Relaxed structures: KMo2AgC2

One point defect at a time was put into KMo2AgC2: C vacancy; Mo vacancy; Ag vacancy. The perfect cell has 24 atoms. Its lattice was held, and the atoms relaxed.

A neutral C vacancy in KMo2AgC2 (P-6m2), 24-atom cell, relaxed in PBE (VASP):
{"group": "P3m1", "cell": {"a": 6.32, "c": 10.992}, "sites": [["Ag", "1a", 0, 0, 0.5006], ["Ag", "3d", 0.5052, 0.0105, 0.4979], ["C", "1c", "2/3", "1/3", 0.7877], ["C", "3d", 0.168, 0.336, 0.7948], ["C", "3d", 0.1686, 0.3373, 0.2048], ["K", "1a", 0, 0, 0.9986], ["K", "3d", 0.5017, 0.0034, 0.9996], ["Mo", "1b", "1/3", "2/3", 0.2817], ["Mo", "1b", "1/3", "2/3", 0.7151], ["Mo", "3d", 0.3111, 0.1556, 0.2879], ["Mo", "3d", 0.3271, 0.1635, 0.7163]]}

A neutral Ag vacancy in KMo2AgC2 (P-6m2), 24-atom cell, relaxed in PBE (VASP):
{"group": "P-6m2", "cell": {"a": 6.32, "c": 10.992}, "sites": [["Ag", "3k", 0.0074, 0.5037, 0.5], ["C", "2i", "2/3", "1/3", 0.1829], ["C", "6n", 0.1609, 0.3217, 0.2199], ["K", "1a", 0, 0, 0], ["K", "3j", 0.0154, 0.5077, 0], ["Mo", "2h", "1/3", "2/3", 0.289], ["Mo", "6n", 0.3629, 0.1814, 0.2827]]}
